Relaxed point defects in BaSr3Ti4O12 (I4mm)

Each is one defect in a periodic cell, named by the atoms that it adds and removes. Nearby atoms may have rearranged, and its site needn't be the most stable one. Unless it was free, the lattice is the bulk crystal's, which may come from another functional.

Cr in place of one Ti atom (Ba4CrO48Sr12Ti15, charge +2), loosely relaxed in r2SCAN:
80
Lattice="-7.8444 7.8444 0 7.8444 7.8444 0 0 7.8444 -7.9273" pbc="T T T"
Ba 0.006 7.83 -7.901
O 1.965 9.834 -7.897
Sr -3.893 11.78 -7.906
Sr 0.006 11.794 -7.91
O -1.997 13.708 -7.867
O 1.964 13.729 -7.873
O 5.839 13.711 -7.862
Sr -3.861 15.682 -7.92
Ba 0.018 15.712 -7.91
Sr 3.951 15.679 -7.902
O -1.995 17.67 -7.858
O 5.818 17.66 -7.879
Sr -3.86 19.625 -7.925
O 1.948 21.501 -7.876
O 1.974 17.674 -7.843
Ti 1.997 9.813 -6.073
Ti -1.931 9.809 -5.967
Ti -5.851 13.726 -5.973
Ti -1.923 13.728 -5.975
Ti 1.997 13.736 -5.968
Ti 5.918 13.721 -5.969
Ti -1.923 17.656 -5.96
Ti 2.003 17.657 -5.995
O -0.02 5.874 -5.869
O -1.99 7.846 -5.874
O 1.95 7.859 -5.863
O -3.934 9.782 -5.885
O -0.005 9.813 -5.862
O 3.885 9.783 -5.888
O -5.931 11.776 -5.852
O -1.952 11.763 -5.91
O 1.916 11.75 -5.887
O 5.884 11.765 -5.897
O -3.945 13.747 -5.912
O -0.018 13.713 -5.881
O 3.899 13.745 -5.903
O -1.994 15.687 -5.878
O 1.95 15.677 -5.827
O -0.026 17.658 -5.843
Sr -0.013 7.82 -3.992
Sr -3.867 7.855 -4
Ba -3.888 11.771 -3.964
Sr -0.013 11.796 -3.991
Ba 3.961 11.796 -3.971
Sr -3.85 15.634 -4.015
Sr 0.018 15.685 -4.007
Sr 0.016 19.623 -4.004
O -1.961 5.909 -3.892
O 1.924 5.969 -3.867
O -5.913 9.786 -3.882
O -1.935 9.783 -3.888
O 5.845 9.77 -3.877
O 1.907 13.683 -3.87
O -1.951 13.757 -3.894
O 1.933 9.787 -3.795
Cr 2.046 9.794 -2.109
Ti 1.982 5.812 -1.987
Ti -1.925 5.892 -2
Ti -5.798 9.804 -2.039
Ti -1.89 9.809 -2.004
Ti 6.017 9.811 -1.997
Ti -1.92 13.734 -1.997
Ti 1.988 13.811 -1.992
O -0.002 1.98 -1.943
O -1.988 3.901 -1.895
O 1.937 3.94 -1.923
O -0.018 5.881 -1.932
O 3.871 5.964 -1.913
O -5.87 7.825 -1.944
O -2.037 7.835 -1.921
O 5.82 7.86 -1.916
O 1.913 8.044 -1.912
O -3.937 9.796 -1.914
O 0.02 9.816 -1.946
O 3.745 9.793 -1.923
O 1.889 11.541 -1.9
O -1.993 11.771 -1.896
O -0.012 13.67 -1.924
O 3.871 13.67 -1.894
Sr 0.029 11.746 -0.002

Cr in place of one Ti atom (Ba4CrO48Sr12Ti15, atomic moments summing to 1.8 μB), loosely relaxed in r2SCAN:
80
Lattice="-7.8444 7.8444 0 7.8444 7.8444 0 0 7.8444 -7.9273" pbc="T T T"
Ba 0.005 7.843 -7.908
O -2.008 9.823 -7.865
O 1.971 9.829 -7.852
O -5.878 13.705 -7.864
O -1.998 13.71 -7.861
O 1.968 13.696 -7.864
O 5.845 13.705 -7.86
Ba 0.015 15.691 -7.911
O -2.002 17.668 -7.856
O 1.949 17.682 -7.901
Ti -1.925 9.807 -5.968
Ti 1.994 9.808 -5.979
Ti -5.843 13.729 -5.96
Ti -1.925 13.728 -5.967
Ti 2.002 13.727 -5.959
Ti 5.918 13.724 -5.967
Ti -1.928 17.652 -5.96
Ti 1.995 17.651 -5.983
O -0.022 5.867 -5.875
O -1.999 7.846 -5.867
O 1.946 7.845 -5.858
O -0.017 9.816 -5.868
O 3.89 9.779 -5.882
O -1.96 11.763 -5.897
O 1.911 11.764 -5.889
O 5.879 11.763 -5.888
O -3.944 13.745 -5.901
O -0.02 13.717 -5.877
O 3.901 13.743 -5.9
O -1.998 15.69 -5.873
O 1.954 15.692 -5.892
O 3.896 17.634 -5.912
O -0.026 17.661 -5.868
O 1.917 19.606 -5.912
Sr -3.903 7.836 -3.973
Sr 0.04 7.856 -3.968
Sr 3.929 7.857 -3.957
Sr -7.805 11.768 -3.969
Sr 0.043 11.76 -3.958
Sr 0.035 15.69 -3.98
O -1.952 5.906 -3.896
O 1.918 5.883 -3.907
O -5.913 9.781 -3.908
O -1.936 9.784 -3.89
O 5.86 9.774 -3.882
Ba -3.914 11.769 -3.944
Ba 3.91 11.755 -3.931
O -1.952 13.756 -3.897
O 1.921 13.767 -3.906
O 1.907 9.786 -3.828
Ti -1.932 5.884 -2.003
Ti 1.992 5.911 -2.001
O 1.974 7.826 -1.957
Ti -5.836 9.802 -2.015
Ti -1.902 9.808 -1.997
Cr 1.995 9.806 -2
Ti 5.93 9.806 -1.993
Ti -1.933 13.732 -2.004
Ti 1.991 13.704 -1.998
O -0.036 1.972 -1.943
O -1.978 3.918 -1.904
O 1.924 3.903 -1.909
O -3.937 5.91 -1.915
O -0.02 5.853 -1.941
O 3.906 5.873 -1.91
O -5.881 7.848 -1.933
O -1.983 7.848 -1.931
O 5.821 7.845 -1.923
O -3.929 9.79 -1.917
O 0.03 9.824 -1.917
O 3.829 9.794 -1.893
O -1.948 11.763 -1.906
O 1.927 11.776 -1.926
O -0.022 13.721 -1.942
Sr 0.029 3.936 -0.019
Sr -3.893 7.833 -0.014
Sr 3.94 7.853 -0.017
Sr -3.892 11.778 -0.021
Sr 0.03 11.768 -0.018
Sr 3.939 11.763 -0.029

Cr in place of one Ti atom (Ba4CrO48Sr12Ti15, charge -2, atomic moments summing to 1.8 μB), loosely relaxed in r2SCAN:
80
Lattice="-7.8444 7.8444 0 7.8444 7.8444 0 0 7.8444 -7.9273" pbc="T T T"
Ba -0.006 7.855 -7.895
O -1.985 9.832 -7.881
O 1.985 9.826 -7.896
Sr 0 11.753 -7.908
Sr 3.909 11.754 -7.912
O -5.867 13.707 -7.882
O -1.996 13.703 -7.878
O 1.982 13.708 -7.885
O 5.846 13.701 -7.877
Sr -3.931 15.701 -7.91
Ba 0.001 15.711 -7.904
Sr 3.908 15.705 -7.914
O -1.988 17.679 -7.881
O 1.985 17.674 -7.881
Sr 0.002 19.592 -7.916
Sr 3.905 19.597 -7.92
Ti 1.96 17.651 -5.953
O 0.001 5.867 -5.892
O -1.972 7.843 -5.886
O 1.981 7.839 -5.908
O -3.918 9.789 -5.918
Ti -1.964 9.804 -5.932
O 0.001 9.821 -5.897
Ti 1.955 9.803 -5.88
O -5.897 11.767 -5.919
O -1.934 11.766 -5.905
O 1.945 11.768 -5.931
O 5.91 11.765 -5.903
Ti -5.878 13.727 -5.926
O -3.924 13.745 -5.91
Ti -1.957 13.727 -5.946
O 0.002 13.713 -5.894
Ti 1.966 13.727 -5.926
O 3.919 13.741 -5.907
Ti 5.885 13.725 -5.944
O -1.97 15.688 -5.888
O 1.984 15.686 -5.896
O -3.916 17.63 -5.927
Ti -1.964 17.648 -5.934
O 0.005 17.667 -5.886
O 1.939 9.779 -3.952
Sr 0.004 3.908 -3.94
O -1.942 5.909 -3.905
O 1.926 5.898 -3.921
Sr -3.934 7.848 -3.946
Sr 0.015 7.863 -3.936
Sr 3.904 7.86 -3.939
O -5.902 9.782 -3.923
O -1.951 9.778 -3.918
O 5.903 9.776 -3.915
Sr 0.015 11.749 -3.931
Ba -3.924 11.769 -3.938
Ba 3.911 11.756 -3.928
O 1.925 13.749 -3.918
O -1.94 13.755 -3.906
Sr 0.008 15.703 -3.948
O 0.004 1.975 -1.959
Ti -1.957 5.884 -1.98
Ti 1.968 5.918 -1.968
O -5.864 7.838 -1.956
O 1.982 7.826 -1.963
Ti -5.885 9.806 -1.952
Ti -1.925 9.807 -1.97
O -0.013 9.822 -1.967
Cr 1.961 9.806 -1.95
Ti 5.847 9.804 -1.964
Ti -1.957 13.729 -1.981
Ti 1.963 13.691 -1.963
O -1.937 3.924 -1.929
O 1.944 3.924 -1.93
O -3.925 5.898 -1.928
O -0.004 5.864 -1.943
O 3.921 5.894 -1.929
O -1.982 7.841 -1.95
O 5.873 7.839 -1.946
O -3.917 9.788 -1.931
O 3.942 9.785 -1.929
O -1.948 11.77 -1.932
O 1.938 11.781 -1.929
O -0.007 13.714 -1.94

Cr in place of one Ti atom (Ba4CrO48Sr12Ti15, charge -1, atomic moments summing to 2.7 μB), loosely relaxed in r2SCAN:
80
Lattice="-7.8444 7.8444 0 7.8444 7.8444 0 0 7.8444 -7.9273" pbc="T T T"
Ba 0.009 7.854 -7.913
O -1.989 9.827 -7.864
O 1.976 9.83 -7.869
O -5.875 13.7 -7.867
O -1.999 13.708 -7.861
O 1.976 13.707 -7.868
O 5.843 13.705 -7.859
Ba 0.016 15.701 -7.92
O -1.987 17.674 -7.864
O 1.981 17.676 -7.872
Ti -1.938 9.807 -5.953
Ti -1.925 13.728 -5.965
Ti 1.999 13.727 -5.95
Ti 5.916 13.724 -5.962
Ti -1.937 17.651 -5.956
Ti 1.989 17.652 -5.969
O -0.022 5.869 -5.883
O -1.996 7.844 -5.875
O 1.955 7.834 -5.892
O -3.939 9.788 -5.909
O -0.023 9.818 -5.889
Ti 1.98 9.804 -5.895
O 3.91 9.784 -5.916
O -1.961 11.766 -5.897
O 1.919 11.773 -5.914
O 5.883 11.766 -5.894
Ti -5.844 13.728 -5.95
O -3.942 13.741 -5.901
O -0.02 13.717 -5.882
O 3.901 13.747 -5.897
O -1.995 15.688 -5.875
O 1.955 15.69 -5.882
O -0.018 17.663 -5.884
O 1.918 19.608 -5.904
Sr -3.922 7.847 -3.952
Sr 0.024 15.702 -3.956
O -1.952 5.91 -3.897
O 1.921 5.891 -3.913
Sr 0.042 7.866 -3.945
Sr 3.909 7.874 -3.94
O -5.913 9.782 -3.908
O -1.958 9.779 -3.91
O 1.931 9.779 -3.948
O 5.902 9.778 -3.906
Sr 0.043 11.747 -3.941
Sr -7.822 11.754 -3.949
Ba -3.924 11.764 -3.936
Ba 3.907 11.752 -3.924
O -1.95 13.751 -3.899
O 1.92 13.756 -3.909
Ti -1.942 5.884 -2.003
Ti 1.98 5.921 -1.991
O 1.981 7.824 -1.958
Ti -5.873 9.804 -1.974
Ti -1.916 9.808 -1.995
O -0.018 9.822 -1.964
Cr 1.964 9.806 -1.954
Ti 5.857 9.803 -1.987
Ti -1.942 13.731 -2.005
Ti 1.976 13.692 -1.986
O -0.008 1.978 -1.948
O -1.949 3.926 -1.907
O 1.936 3.922 -1.916
O -3.93 5.9 -1.913
O -0.012 5.862 -1.939
O 3.916 5.887 -1.915
O -5.869 7.839 -1.941
O -1.995 7.843 -1.932
O 5.86 7.836 -1.931
O -3.927 9.79 -1.918
O 3.941 9.786 -1.923
O -1.959 11.767 -1.91
O 1.934 11.782 -1.923
O -0.014 13.709 -1.935
Sr 0.03 3.907 -0.013
Sr -3.915 7.86 -0.005
Sr 3.928 7.861 -0.015
Sr -3.918 11.751 -0.01
Sr 0.026 11.756 -0.016
Sr 3.928 11.753 -0.023

Cr in place of one Ti atom (Ba4CrO48Sr12Ti15, charge +1, atomic moments summing to 0.9 μB), loosely relaxed in r2SCAN:
80
Lattice="-7.8444 7.8444 0 7.8444 7.8444 0 0 7.8444 -7.9273" pbc="T T T"
Ba -0.009 7.844 -7.896
O -2.015 9.823 -7.865
O 1.959 9.835 -7.87
Sr -0.001 11.767 -7.914
O -1.994 13.707 -7.861
O 1.963 13.733 -7.87
O 5.84 13.707 -7.86
Sr -3.868 15.692 -7.916
Ba 0.005 15.711 -7.908
Sr 3.964 15.698 -7.924
O -1.989 17.674 -7.866
O 2.003 17.667 -7.857
O 1.948 21.5 -7.873
Ti -1.932 9.807 -5.959
Ti 1.994 9.81 -6
Ti -5.846 13.726 -5.969
Ti -1.924 13.727 -5.968
Ti 1.999 13.734 -5.966
Ti 5.92 13.728 -5.967
Ti -1.927 17.655 -5.964
Ti 1.998 17.655 -5.988
O -0.02 5.872 -5.869
O -1.997 7.843 -5.872
O 1.956 7.85 -5.885
O -3.941 9.785 -5.89
O -0.016 9.815 -5.862
O 3.903 9.788 -5.921
O -5.928 11.772 -5.864
O -1.956 11.764 -5.901
O 1.919 11.758 -5.9
O 5.884 11.766 -5.897
O -3.946 13.748 -5.909
O -0.02 13.714 -5.882
O 3.897 13.742 -5.898
O -1.994 15.689 -5.876
O -0.015 17.665 -5.883
O 1.95 15.68 -5.834
Sr -3.879 7.854 -3.994
Sr 0.023 7.855 -3.985
Ba -3.908 11.783 -3.955
Sr 0.025 11.761 -3.98
Sr -3.886 15.686 -3.985
Sr 0.015 15.695 -4.002
Sr 0.018 19.613 -3.993
O -1.961 5.907 -3.891
O 1.923 5.972 -3.87
O -5.925 9.786 -3.878
O -1.971 9.778 -3.901
O 1.958 9.773 -3.853
O 5.907 9.782 -3.901
Ba 3.932 11.766 -3.949
O 1.907 13.687 -3.87
O -1.947 13.756 -3.892
Ti 1.986 5.827 -1.99
Ti -1.927 5.891 -2.001
Ti -5.832 9.807 -2.014
Ti -1.898 9.809 -2.002
O -0.026 9.813 -1.983
Cr 2.041 9.794 -2.045
O 3.86 9.778 -1.954
Ti 5.953 9.808 -2
Ti -1.921 13.728 -2
Ti 1.989 13.793 -1.993
O -0.014 1.981 -1.931
O -1.963 3.913 -1.908
O 1.926 3.948 -1.917
O -0.017 5.9 -1.934
O 3.875 5.966 -1.912
O -5.881 7.818 -1.938
O -2.05 7.834 -1.926
O 5.855 7.847 -1.933
O 1.929 8.022 -1.9
O -3.964 9.795 -1.908
O 1.905 11.559 -1.89
O -2.004 11.771 -1.907
O -0.01 13.651 -1.92
O 3.872 13.671 -1.895
Sr -3.883 3.919 -0.006
Sr 0.017 11.746 -0.004
Sr -3.869 11.769 0
